Relaxed structures: R-3m Ge4As2Te7(0001) on Fm-3m Rb2O(111)

4 cells of Ge4As2Te7(0001) on 3 of Rb2O(111), with [11-20] along [1-21]; the film is strained by −0.9% and −0.9% in the plane and +1.1% along its normal. The learned potential PET-MAD placed the film on the substrate, for up to three pairs of terminations. DFT then relaxed up to 6 Å on each side of the interface, with the rest of the substrate held and the rest of the film rigid, and the same atoms of each slab alone.

The interface (8 As, 16 Ge, 15 O, 30 Rb and 28 Te atoms), relaxed in r2SCAN+rVV10:
97
Lattice="0 8.2129 0 -7.1125 -4.1064 0 0 0 56" pbc="T T F"
Rb -7.107 1.365 7.004
Rb -2.366 1.365 7.004
Rb -4.736 5.471 7.004
O -2.377 -1.369 8.174
O -4.748 2.737 8.174
O -0.007 2.737 8.174
Rb -4.739 -0.002 9.121
Rb -7.11 4.105 9.121
Rb -2.368 4.105 9.121
Rb -4.742 2.737 11.087
Rb 0 2.737 11.087
Rb -2.371 6.843 11.087
O -4.742 0 12.068
O 0 0 12.068
O -2.371 4.106 12.068
Rb -4.742 -2.738 13.036
Rb -2.371 1.369 13.036
Rb 0 5.475 13.036
Rb -4.742 0 14.972
Rb 0 0 14.972
Rb -2.371 4.106 14.972
O -4.742 -2.738 15.939
O -2.371 1.369 15.939
O 0 5.475 15.939
Rb -2.371 -1.369 16.907
Rb -4.742 2.738 16.907
Rb 0 2.738 16.907
Rb -4.742 -2.738 18.843
Rb -2.371 1.369 18.843
Rb 0 5.475 18.843
O -2.371 -1.369 19.811
O -4.742 2.738 19.811
O 0 2.738 19.811
Rb -4.698 0.026 20.821
Rb -7.11 4.056 20.815
Rb -2.416 4.128 20.822
Rb -7.11 -1.377 22.638
Rb -4.748 2.736 22.912
Rb -2.364 6.845 22.898
O -4.791 -0.036 23.621
O 0 0.066 23.612
O -2.322 4.074 23.622
Rb -4.892 -2.633 24.9
Rb -2.202 1.465 24.896
Rb -0.01 5.249 24.896
Te -7.062 -1.48 28.127
Te -3.533 0.52 28.194
Te -7.047 2.652 28.209
Te -3.46 4.638 28.17
As -4.816 -1.704 29.694
As -1.301 0.375 29.745
As -1.237 4.495 29.708
As -4.822 2.419 29.753
Te -5.872 0.542 31.581
Te -2.312 2.61 31.584
Te -5.872 4.65 31.58
Te -2.325 6.703 31.567
Ge -3.604 0.437 33.285
Ge -0.048 2.49 33.285
Ge -3.604 4.544 33.285
Ge -0.048 6.597 33.285
Te -4.683 -1.516 35.094
Te -1.126 0.538 35.094
Te -4.683 2.591 35.094
Te -1.126 4.644 35.094
Ge -5.974 0.444 36.829
Ge -2.418 2.497 36.829
Ge -5.974 4.55 36.829
Ge -2.418 6.604 36.829
Te -7.053 -1.515 38.611
Te -3.496 0.538 38.611
Te -7.053 2.592 38.611
Te -3.496 4.645 38.611
Ge -4.793 -1.605 40.391
Ge -1.237 0.449 40.391
Ge -4.793 2.502 40.391
Ge -1.237 4.555 40.391
Te -5.87 0.538 42.12
Te -2.314 2.591 42.12
Te -5.87 4.645 42.12
Te -2.314 6.698 42.12
Ge -3.616 0.449 43.922
Ge -0.06 2.502 43.922
Ge -3.616 4.556 43.922
Ge -0.06 6.609 43.922
Te -4.699 -1.528 45.606
Te -1.143 0.525 45.606
Te -4.699 2.578 45.606
Te -1.143 4.632 45.606
As -5.999 0.464 47.458
As -2.442 2.517 47.458
As -5.999 4.57 47.458
As -2.442 6.623 47.458
Te -7.069 -1.524 49.016
Te -3.512 0.53 49.016
Te -7.069 2.583 49.016
Te -3.512 4.636 49.016

The strained slab of R-3m Ge4As2Te7(0001) alone (8 As, 16 Ge and 28 Te atoms), relaxed in r2SCAN+rVV10:
52
Lattice="0 8.2129 0 -7.1125 -4.1064 0 0 0 34.56" pbc="T T F"
Te -7.053 -1.499 6.863
Te -3.497 0.554 6.863
Te -7.053 2.608 6.862
Te -3.497 4.661 6.862
As -4.815 -1.676 8.387
As -1.259 0.377 8.388
As -4.816 2.431 8.388
As -1.26 4.484 8.387
Te -5.871 0.553 10.274
Te -2.315 2.607 10.274
Te -5.871 4.66 10.274
Te -2.315 6.713 10.274
Ge -3.602 0.443 11.96
Ge -0.045 2.496 11.96
Ge -3.602 4.549 11.96
Ge -0.045 6.602 11.96
Te -4.68 -1.51 13.77
Te -1.124 0.543 13.77
Te -4.68 2.596 13.77
Te -1.124 4.649 13.77
Ge -5.972 0.449 15.505
Ge -2.416 2.502 15.505
Ge -5.972 4.556 15.505
Ge -2.416 6.609 15.505
Te -7.051 -1.509 17.287
Te -3.494 0.544 17.287
Te -7.051 2.597 17.287
Te -3.494 4.65 17.287
Ge -4.791 -1.599 19.066
Ge -1.235 0.454 19.066
Ge -4.791 2.507 19.066
Ge -1.235 4.56 19.066
Te -5.868 0.543 20.795
Te -2.312 2.597 20.795
Te -5.868 4.65 20.795
Te -2.312 6.703 20.795
Ge -3.614 0.455 22.597
Ge -0.058 2.508 22.597
Ge -3.614 4.561 22.597
Ge -0.058 6.614 22.597
Te -4.697 -1.523 24.281
Te -1.141 0.53 24.281
Te -4.697 2.584 24.281
Te -1.141 4.637 24.281
As -5.996 0.469 26.133
As -2.44 2.522 26.133
As -5.996 4.575 26.133
As -2.44 6.629 26.133
Te -7.066 -1.518 27.691
Te -3.51 0.535 27.691
Te -7.066 2.588 27.691
Te -3.51 4.641 27.691
